Relaxed point defects in TaSiNi (F-43m)

Each is one defect in a periodic cell, named by the atoms that it adds and removes. Nearby atoms may have rearranged, and its site needn't be the most stable one. Unless it was free, the lattice is the bulk crystal's, which may come from another functional.

One Ta vacancy (Ni16Si16Ta15), relaxed in r2SCAN:
47
Lattice="-5.6293 5.6293 -5.6293 5.6293 5.6293 -5.6293 5.6293 -5.6293 -5.6293" pbc="T T T"
Ta 2.809 2.809 -11.267
Si 2.852 5.666 -11.256
Si 2.784 0.044 -11.215
Si 5.626 2.776 -11.222
Ni 6.994 1.331 -9.928
Ni 1.432 7.059 -9.864
Ni 9.82 -1.43 -9.821
Ni 1.429 1.438 -9.821
Ni 4.234 4.196 -9.829
Si 0.003 -0.004 -8.499
Si 5.626 0.037 -8.483
Si -0.037 5.632 -8.483
Ta 2.809 -0.008 -8.45
Ta 8.446 0.018 -8.447
Ta -0.018 2.812 -8.447
Si 2.871 2.811 -8.448
Ta 2.819 5.622 -8.439
Ta 0.007 8.449 -8.45
Ta 6.001 3.008 -8.251
Ni 4.19 -4.191 -7.06
Ni 1.424 -1.424 -7.053
Ni 7.053 -1.424 -7.054
Ni 4.234 1.43 -7.063
Ni 1.423 4.205 -7.054
Ni -1.43 7.025 -7.063
Ni -1.331 1.331 -6.995
Ta -3.009 3.008 -6.002
Ta 5.693 0.052 -5.693
Ta -0.053 5.566 -5.693
Si 5.632 -2.87 -5.633
Ta 2.817 -2.817 -5.612
Ta 0.063 -0.064 -5.578
Si 2.852 0.003 -5.593
Si -0.037 2.776 -5.627
Ta 2.819 2.82 -5.637
Si 5.585 2.845 -5.586
Si 2.869 5.626 -5.633
Ni 4.298 -1.365 -4.299
Ni 1.432 1.395 -4.2
Ni -1.43 4.196 -4.234
Si 2.926 -2.927 -2.927
Si -2.811 2.811 -2.872
Si -0.045 0.044 -2.785
Ta 0.007 2.809 -2.81
Si 2.818 2.757 -2.819
Ta 2.621 -0.373 -2.622
Ni 0.828 -0.828 -0.829
